Relaxed surfaces of TaSe2 (P-6m2)

Miller indices refer to the conventional cell with roughly a = 3.5 Å, c = 26.9 Å. A slab's termination, or an adsorbate's site, needn't be the most stable one. Unless it was free, the lattice is the bulk crystal's, which may come from another functional.

A (0001) slab with CO added as an adsorbate (1 C, 1 O, 24 Se and 12 Ta atoms), relaxed in RPBE with the first 27 atoms held:
38
Lattice="0 5.961 0 -5.1624 2.9805 0 0 0 37.2974" pbc="T T F"
Se -1.721 0.993 6.163
Se -3.442 3.974 6.163
Se 0 3.974 6.163
Ta 0 0 7.864
Ta -1.721 2.98 7.864
Ta -3.442 5.961 7.864
Se -1.721 0.993 9.563
Se -3.442 3.974 9.563
Se 0 3.974 9.563
Se 0 0 12.563
Se -1.721 2.98 12.563
Se -3.442 5.961 12.563
Ta -3.442 1.987 14.246
Ta 0 1.987 14.246
Ta -1.721 4.967 14.246
Se 0 0 15.929
Se -1.721 2.98 15.929
Se -3.442 5.961 15.929
Se -1.721 0.993 18.929
Se -3.442 3.974 18.929
Se 0 3.974 18.929
Ta 0 0 20.614
Ta -1.721 2.98 20.614
Ta -3.442 5.961 20.614
Se -1.721 0.993 22.292
Se -3.442 3.974 22.292
Se 0 3.974 22.292
Se -3.51 2.027 27.358
Se -0.075 2.026 27.358
Se -1.792 5.013 27.358
Ta -0.061 0.035 29.055
Ta -1.792 3.034 29.055
Ta -3.523 5.996 29.055
Se -3.51 2.026 30.753
Se -0.075 2.027 30.752
Se -1.792 5.012 30.752
O -0.217 0.125 34.977
C -1.196 0.69 35.13

A (0001) slab (8 Se and 4 Ta atoms), relaxed in r2SCAN with the first 6 atoms held:
12
Lattice="3.4416 0 0 -1.7208 2.9805 0 0 0 37.2477" pbc="T T F"
Se 1.721 0.993 13.757
Ta 0 0 15.411
Se 1.721 0.993 17.073
Se 0 0 20.117
Ta 0 1.987 21.777
Se 0 0 23.437
Se 0 1.987 7.064
Ta 0 0 8.733
Se 0 1.987 10.395
Se 1.721 0.993 26.826
Ta 0 0 28.489
Se 1.721 0.993 30.157

A (0001) slab (8 Se and 4 Ta atoms), relaxed in r2SCAN with the first 6 atoms held:
12
Lattice="3.4416 0 0 -1.7208 2.9805 0 0 0 37.2477" pbc="T T F"
Se 0 1.987 5.814
Ta 0 0 7.483
Se 0 1.987 9.145
Se 1.721 0.993 12.507
Ta 0 0 14.161
Se 1.721 0.993 15.823
Se 0 0 19.223
Ta 0 1.987 20.889
Se 0 0 22.555
Se 1.721 0.993 25.953
Ta 0 0 27.617
Se 1.721 0.993 29.284

A (0001) slab with H added as an adsorbate (1 H, 32 Se and 16 Ta atoms), relaxed in r2SCAN with the first 24 atoms held:
49
Lattice="6.8831 0 0 -3.4416 5.961 0 0 0 37.2477" pbc="T T F"
Se 0 1.987 5.814
Se 3.442 1.987 5.814
Se -1.721 4.967 5.814
Se 1.721 4.967 5.814
Ta 0 0 7.483
Ta 3.442 0 7.483
Ta -1.721 2.98 7.483
Ta 1.721 2.98 7.483
Se 0 1.987 9.145
Se 3.442 1.987 9.145
Se -1.721 4.967 9.145
Se 1.721 4.967 9.145
Se 1.721 0.993 12.507
Se 5.162 0.993 12.507
Se 0 3.974 12.507
Se 3.442 3.974 12.507
Ta 0 0 14.161
Ta 3.442 0 14.161
Ta -1.721 2.98 14.161
Ta 1.721 2.98 14.161
Se 1.721 0.993 15.823
Se 5.162 0.993 15.823
Se 0 3.974 15.823
Se 3.442 3.974 15.823
Se 1.721 2.999 19.188
Se 0.016 5.951 19.188
Se 3.425 5.951 19.188
Se -1.721 2.98 19.271
Ta 0.077 1.942 20.87
Ta 3.364 1.942 20.87
Ta 1.721 4.967 20.874
Ta -1.721 5.057 20.87
Se -1.721 2.98 22.473
Se 1.721 2.996 22.559
Se 0.013 5.953 22.559
Se 3.428 5.953 22.559
Se 5.162 1.016 25.862
Se -0.019 3.963 25.862
Se 3.461 3.963 25.862
Se 1.721 0.993 26.063
Ta -1.721 2.98 27.551
Ta 1.721 3.15 27.559
Ta 0.147 5.876 27.559
Ta 3.295 5.876 27.559
Se 1.721 0.993 29.036
Se 5.162 1.016 29.271
Se -0.019 3.963 29.271
Se 3.461 3.963 29.271
H 1.721 0.993 30.516

A (0001) slab with H added as an adsorbate (1 H, 32 Se and 16 Ta atoms), relaxed in r2SCAN with the first 24 atoms held:
49
Lattice="6.8831 0 0 -3.4416 5.961 0 0 0 37.2477" pbc="T T F"
Se 1.721 0.993 5.841
Se 5.162 0.993 5.841
Se 0 3.974 5.841
Se 3.442 3.974 5.841
Ta 0 0 7.508
Ta 3.442 0 7.508
Ta -1.721 2.98 7.508
Ta 1.721 2.98 7.508
Se 1.721 0.993 9.172
Se 5.162 0.993 9.172
Se 0 3.974 9.172
Se 3.442 3.974 9.172
Se 0 0 12.56
Se 3.442 0 12.56
Se -1.721 2.98 12.56
Se 1.721 2.98 12.56
Ta 0 1.987 14.22
Ta 3.442 1.987 14.22
Ta -1.721 4.967 14.22
Ta 1.721 4.967 14.22
Se 0 0 15.88
Se 3.442 0 15.88
Se -1.721 2.98 15.88
Se 1.721 2.98 15.88
Se 3.442 3.974 19.205
Se 1.71 1 19.295
Se 5.173 1 19.295
Se 0 3.961 19.295
Ta 3.442 0 20.939
Ta 1.792 3.022 20.935
Ta 5.091 3.022 20.935
Ta 3.442 5.878 20.935
Se 1.708 1.001 22.579
Se 5.175 1.001 22.579
Se 0 3.959 22.579
Se 3.442 3.974 22.663
Se 3.442 1.964 25.88
Se -1.701 4.979 25.88
Se 1.701 4.979 25.88
Se 0 1.987 26.08
Ta 3.442 0 27.567
Ta 1.868 3.065 27.576
Ta 5.016 3.065 27.576
Ta 3.442 5.792 27.576
Se 0 1.987 29.053
Se 3.442 1.965 29.289
Se -1.702 4.978 29.289
Se 1.702 4.978 29.289
H 0 1.987 30.533

A (0001) slab with H added as an adsorbate (1 H, 32 Se and 16 Ta atoms), relaxed in r2SCAN with the first 24 atoms held:
49
Lattice="6.8831 0 0 -3.4416 5.961 0 0 0 37.2477" pbc="T T F"
Se 0 1.987 5.814
Se 3.442 1.987 5.814
Se -1.721 4.967 5.814
Se 1.721 4.967 5.814
Ta 0 0 7.483
Ta 3.442 0 7.483
Ta -1.721 2.98 7.483
Ta 1.721 2.98 7.483
Se 0 1.987 9.145
Se 3.442 1.987 9.145
Se -1.721 4.967 9.145
Se 1.721 4.967 9.145
Se 1.721 0.993 12.507
Se 5.162 0.993 12.507
Se 0 3.974 12.507
Se 3.442 3.974 12.507
Ta 0 0 14.161
Ta 3.442 0 14.161
Ta -1.721 2.98 14.161
Ta 1.721 2.98 14.161
Se 1.721 0.993 15.823
Se 5.162 0.993 15.823
Se 0 3.974 15.823
Se 3.442 3.974 15.823
Se 0 0.018 19.2
Se -1.705 2.972 19.2
Se 1.705 2.972 19.2
Se 3.442 0 19.284
Ta 0 1.987 20.884
Ta 3.442 2.078 20.885
Ta -1.8 4.922 20.885
Ta 1.8 4.922 20.885
Se 3.442 0 22.488
Se 0 0.017 22.571
Se -1.706 2.972 22.571
Se 1.706 2.972 22.571
Se 1.751 0.976 25.921
Se 5.132 0.976 25.921
Se 0 4.009 25.921
Se 3.442 3.974 25.992
Ta 3.442 0 27.618
Ta 0 0.063 27.618
H 0 1.987 27.616
Ta -1.666 2.949 27.618
Ta 1.666 2.949 27.618
Se 3.442 3.974 29.246
Se 1.75 0.976 29.318
Se 5.133 0.976 29.318
Se 0 4.008 29.318

A (0001) slab with S added as an adsorbate (1 S, 32 Se and 16 Ta atoms), relaxed in r2SCAN with the first 24 atoms held:
49
Lattice="6.8831 0 0 -3.4416 5.961 0 0 0 37.2477" pbc="T T F"
Se 0 1.987 5.814
Se 3.442 1.987 5.814
Se -1.721 4.967 5.814
Se 1.721 4.967 5.814
Ta 0 0 7.483
Ta 3.442 0 7.483
Ta -1.721 2.98 7.483
Ta 1.721 2.98 7.483
Se 0 1.987 9.145
Se 3.442 1.987 9.145
Se -1.721 4.967 9.145
Se 1.721 4.967 9.145
Se 1.721 0.993 12.507
Se 5.162 0.993 12.507
Se 0 3.974 12.507
Se 3.442 3.974 12.507
Ta 0 0 14.161
Ta 3.442 0 14.161
Ta -1.721 2.98 14.161
Ta 1.721 2.98 14.161
Se 1.721 0.993 15.823
Se 5.162 0.993 15.823
Se 0 3.974 15.823
Se 3.442 3.974 15.823
Se 1.721 3 19.199
Se 0.017 5.951 19.199
Se 3.425 5.951 19.199
Se -1.721 2.98 19.283
Ta 0.078 1.942 20.882
Ta 3.364 1.942 20.882
Ta 1.721 4.967 20.886
Ta -1.721 5.057 20.882
Se -1.721 2.98 22.483
Se 1.721 2.997 22.571
Se 0.014 5.953 22.571
Se 3.428 5.953 22.571
Se 5.162 1.022 25.904
Se -0.025 3.96 25.904
Se 3.467 3.96 25.904
Se 1.721 0.993 26.109
Ta -1.721 2.98 27.615
Ta 1.721 3.137 27.6
Ta 0.136 5.883 27.6
Ta 3.306 5.883 27.6
Se 1.721 0.993 29.115
Se 5.162 1.009 29.314
Se -0.014 3.966 29.314
Se 3.455 3.966 29.314
S 1.721 0.993 31.212

A (0001) slab with S added as an adsorbate (1 S, 32 Se and 16 Ta atoms), relaxed in r2SCAN with the first 24 atoms held:
49
Lattice="6.8831 0 0 -3.4416 5.961 0 0 0 37.2477" pbc="T T F"
Se 1.721 0.993 5.841
Se 5.162 0.993 5.841
Se 0 3.974 5.841
Se 3.442 3.974 5.841
Ta 0 0 7.508
Ta 3.442 0 7.508
Ta -1.721 2.98 7.508
Ta 1.721 2.98 7.508
Se 1.721 0.993 9.172
Se 5.162 0.993 9.172
Se 0 3.974 9.172
Se 3.442 3.974 9.172
Se 0 0 12.56
Se 3.442 0 12.56
Se -1.721 2.98 12.56
Se 1.721 2.98 12.56
Ta 0 1.987 14.22
Ta 3.442 1.987 14.22
Ta -1.721 4.967 14.22
Ta 1.721 4.967 14.22
Se 0 0 15.88
Se 3.442 0 15.88
Se -1.721 2.98 15.88
Se 1.721 2.98 15.88
Se 1.728 0.998 19.34
Se 5.166 1.015 19.268
Se -0.009 3.969 19.252
Se 3.462 3.966 19.268
Ta 1.715 3.07 20.945
Ta 0.074 5.911 20.945
Ta 3.379 5.925 20.945
Ta -1.702 2.991 20.951
Se 1.729 0.998 22.548
Se 5.166 1.012 22.626
Se -0.006 3.971 22.641
Se 3.459 3.968 22.626
Se -0.01 2.009 25.921
Se 3.479 2.009 25.921
Se -1.707 4.948 25.921
Se 1.735 4.975 26.124
Ta 0.149 0.086 27.614
Ta 3.319 0.086 27.614
Ta 1.734 2.831 27.614
Ta -1.706 2.989 27.63
Se 1.734 4.975 29.131
Se 0 2.002 29.331
Se 3.469 2.003 29.33
Se -1.707 4.96 29.331
S 1.732 4.974 31.229

A (0001) slab with C added as an adsorbate (1 C, 24 Se and 12 Ta atoms), relaxed in RPBE with the first 27 atoms held:
37
Lattice="0 5.961 0 -5.1624 2.9805 0 0 0 37.2974" pbc="T T F"
Se -3.442 1.987 6.162
Se 0 1.987 6.162
Se -1.721 4.967 6.162
Ta 0 0 7.868
Ta -1.721 2.98 7.868
Ta -3.442 5.961 7.868
Se -3.442 1.987 9.563
Se 0 1.987 9.563
Se -1.721 4.967 9.563
Se -1.721 0.993 12.506
Se -3.442 3.974 12.506
Se 0 3.974 12.506
Ta 0 0 14.183
Ta -1.721 2.98 14.183
Ta -3.442 5.961 14.183
Se -1.721 0.993 15.869
Se -3.442 3.974 15.869
Se 0 3.974 15.869
Se 0 0 18.868
Se -1.721 2.98 18.868
Se -3.442 5.961 18.868
Ta -3.442 1.987 20.552
Ta 0 1.987 20.552
Ta -1.721 4.967 20.552
Se 0 0 22.235
Se -1.721 2.98 22.235
Se -3.442 5.961 22.235
Se -1.763 1.018 27.389
Se -0.006 3.935 27.39
Se -3.411 3.999 27.39
Ta -0.006 0.003 28.989
Ta -1.727 2.983 29.127
Ta -3.447 5.965 29.127
Se -1.739 1.004 30.932
Se -3.437 3.985 30.931
Se -0.007 3.965 30.931
C -0.006 0.003 31.118

A (0001) slab with C added as an adsorbate (1 C, 24 Se and 12 Ta atoms), relaxed in RPBE with the first 27 atoms held:
37
Lattice="0 5.961 0 -5.1624 2.9805 0 0 0 37.2974" pbc="T T F"
Se -1.721 0.993 6.163
Se -3.442 3.974 6.163
Se 0 3.974 6.163
Ta 0 0 7.864
Ta -1.721 2.98 7.864
Ta -3.442 5.961 7.864
Se -1.721 0.993 9.563
Se -3.442 3.974 9.563
Se 0 3.974 9.563
Se 0 0 12.563
Se -1.721 2.98 12.563
Se -3.442 5.961 12.563
Ta -3.442 1.987 14.246
Ta 0 1.987 14.246
Ta -1.721 4.967 14.246
Se 0 0 15.929
Se -1.721 2.98 15.929
Se -3.442 5.961 15.929
Se -1.721 0.993 18.929
Se -3.442 3.974 18.929
Se 0 3.974 18.929
Ta 0 0 20.614
Ta -1.721 2.98 20.614
Ta -3.442 5.961 20.614
Se -1.721 0.993 22.292
Se -3.442 3.974 22.292
Se 0 3.974 22.292
Se -5.127 4.947 27.319
Se -1.721 5.009 27.319
Se -3.477 7.927 27.319
Ta -1.721 2.98 28.918
Ta 0 0 29.056
Ta -3.442 5.961 29.056
Se -5.148 4.959 30.862
Se -1.721 4.984 30.862
Se -3.456 7.94 30.862
C -1.721 2.98 31.047

A (0001) slab with C added as an adsorbate (1 C, 24 Se and 12 Ta atoms), relaxed in RPBE with the first 27 atoms held:
37
Lattice="0 5.961 0 -5.1624 2.9805 0 0 0 37.2974" pbc="T T F"
Se -3.442 1.987 6.162
Se 0 1.987 6.162
Se -1.721 4.967 6.162
Ta 0 0 7.868
Ta -1.721 2.98 7.868
Ta -3.442 5.961 7.868
Se -3.442 1.987 9.563
Se 0 1.987 9.563
Se -1.721 4.967 9.563
Se -1.721 0.993 12.506
Se -3.442 3.974 12.506
Se 0 3.974 12.506
Ta 0 0 14.183
Ta -1.721 2.98 14.183
Ta -3.442 5.961 14.183
Se -1.721 0.993 15.869
Se -3.442 3.974 15.869
Se 0 3.974 15.869
Se 0 0 18.868
Se -1.721 2.98 18.868
Se -3.442 5.961 18.868
Ta -3.442 1.987 20.552
Ta 0 1.987 20.552
Ta -1.721 4.967 20.552
Se 0 0 22.235
Se -1.721 2.98 22.235
Se -3.442 5.961 22.235
Se -1.725 1.112 27.422
Se -3.437 4.092 27.422
Se 0 4.121 27.668
Ta 0 0.312 29.264
C 0 2.761 29.263
Ta -1.99 3.057 29.265
Ta -3.172 6.038 29.265
Se 0 4.121 30.86
Se -1.724 1.111 31.109
Se -3.438 4.092 31.109

A (0001) slab with H added as an adsorbate (1 H, 24 Se and 12 Ta atoms), relaxed in RPBE with the first 27 atoms held:
37
Lattice="0 5.961 0 -5.1624 2.9805 0 0 0 37.2974" pbc="T T F"
Se -3.442 1.987 6.162
Se 0 1.987 6.162
Se -1.721 4.967 6.162
Ta 0 0 7.868
Ta -1.721 2.98 7.868
Ta -3.442 5.961 7.868
Se -3.442 1.987 9.563
Se 0 1.987 9.563
Se -1.721 4.967 9.563
Se -1.721 0.993 12.506
Se -3.442 3.974 12.506
Se 0 3.974 12.506
Ta 0 0 14.183
Ta -1.721 2.98 14.183
Ta -3.442 5.961 14.183
Se -1.721 0.993 15.869
Se -3.442 3.974 15.869
Se 0 3.974 15.869
Se 0 0 18.868
Se -1.721 2.98 18.868
Se -3.442 5.961 18.868
Ta -3.442 1.987 20.552
Ta 0 1.987 20.552
Ta -1.721 4.967 20.552
Se 0 0 22.235
Se -1.721 2.98 22.235
Se -3.442 5.961 22.235
Se -1.229 1.377 27.437
Se -2.961 4.372 27.439
Se -4.689 7.369 27.437
Ta -1.244 3.348 29.122
Ta -2.991 6.37 29.122
Ta -4.658 3.392 29.157
Se -1.285 1.414 30.85
Se -4.685 7.304 30.849
Se -2.837 4.444 30.887
H -4.366 3.571 30.999

A (0001) slab with H added as an adsorbate (1 H, 24 Se and 12 Ta atoms), relaxed in RPBE with the first 27 atoms held:
37
Lattice="0 5.961 0 -5.1624 2.9805 0 0 0 37.2974" pbc="T T F"
Se -1.721 0.993 6.163
Se -3.442 3.974 6.163
Se 0 3.974 6.163
Ta 0 0 7.864
Ta -1.721 2.98 7.864
Ta -3.442 5.961 7.864
Se -1.721 0.993 9.563
Se -3.442 3.974 9.563
Se 0 3.974 9.563
Se 0 0 12.563
Se -1.721 2.98 12.563
Se -3.442 5.961 12.563
Ta -3.442 1.987 14.246
Ta 0 1.987 14.246
Ta -1.721 4.967 14.246
Se 0 0 15.929
Se -1.721 2.98 15.929
Se -3.442 5.961 15.929
Se -1.721 0.993 18.929
Se -3.442 3.974 18.929
Se 0 3.974 18.929
Ta 0 0 20.614
Ta -1.721 2.98 20.614
Ta -3.442 5.961 20.614
Se -1.721 0.993 22.292
Se -3.442 3.974 22.292
Se 0 3.974 22.292
Se -3.491 2.754 27.378
Se -0.029 2.756 27.373
Se -1.789 5.736 27.373
Ta -0.075 0.75 29.059
Ta -1.744 3.73 29.059
Ta -3.49 6.756 29.096
Se -0.091 2.727 30.785
Se -3.49 2.898 30.825
Se -1.727 5.707 30.785
H -3.487 7.094 30.937
